Relaxed structures: Ni3Sn with Zn on 4 of 18 Ni sites and Bi on 1 of 6 Sn sites

The cell and atoms relaxed within their starting symmetry. The learned potential PET-MAD chose the sites of any additives.

The crystal (BiNi14Sn5Zn4), relaxed in r2SCAN:
{"group": "C2", "cell": {"a": 10.127, "b": 9.192, "c": 6.961, "beta": 95.09}, "sites": [["Bi", "2a", 0, 0.4048, 0], ["Ni", "4c", 0.0759, 0.8484, 0.6653], ["Ni", "4c", 0.0766, 0.3233, 0.656], ["Ni", "4c", 0.0802, 0.6646, 0.1716], ["Ni", "4c", 0.0837, 0.1441, 0.171], ["Ni", "4c", 0.1676, 0.3981, 0.3317], ["Ni", "4c", 0.2476, 0.8469, 0.0111], ["Ni", "4c", 0.2493, 0.1594, 0.4921], ["Sn", "2b", 0, 0.5783, 0.5], ["Sn", "4c", 0.1742, 0.0867, 0.8302], ["Sn", "4c", 0.1792, 0.9052, 0.3467], ["Zn", "2a", 0, 0.8877, 0], ["Zn", "2b", 0, 0.1004, 0.5], ["Zn", "4c", 0.17, 0.6376, 0.8312]]}
